Relaxed point defects in Pd2PtBi (Pmma)

Each is one defect in a periodic cell, named by the atoms that it adds and removes. Nearby atoms may have rearranged, and its site needn't be the most stable one. Unless it was free, the lattice is the bulk crystal's, which may come from another functional.

One interstitial H atom (Bi8HPd16Pt8), relaxed in r2SCAN with the lattice free:
33
Lattice="0 5.7906 5.1352 9.4902 0 -5.1352 18.9805 0 -20.5407" pbc="T T T"
Pd 23.753 0.026 -20.554
Bi 23.807 2.926 -20.533
Pt 26.134 4.399 -19.679
Bi 21.377 0.051 -18.803
Pd 21.377 2.926 -18.815
Pd 18.999 1.476 -17.989
Pd 23.756 4.375 -17.989
Bi 16.632 0.031 -17.188
Pt 21.377 4.356 -16.318
Pd 19.002 0.035 -15.419
Bi 18.971 2.926 -15.438
Pt 16.644 1.452 -14.543
Pd 14.266 1.476 -12.853
Pd 19.01 4.381 -12.854
Pd 16.639 2.926 -12.091
Pt 11.887 1.496 -11.182
Pd 14.262 0.035 -10.284
Bi 14.294 2.926 -10.303
Pt 16.621 4.399 -9.408
Pd 11.887 2.926 -8.638
Bi 11.887 0.01 -8.532
Pd 9.519 1.47 -7.719
Pd 14.255 4.381 -7.719
Bi 7.142 0.031 -6.917
H 11.887 2.926 -6.84
Pt 11.887 4.491 -6.032
Pd 9.512 0.026 -5.149
Bi 9.458 2.926 -5.127
Pt 7.13 1.452 -4.273
Pd 4.765 1.47 -2.584
Pd 9.509 4.375 -2.583
Pd 7.135 2.926 -1.821
Pt 2.397 1.361 -0.897
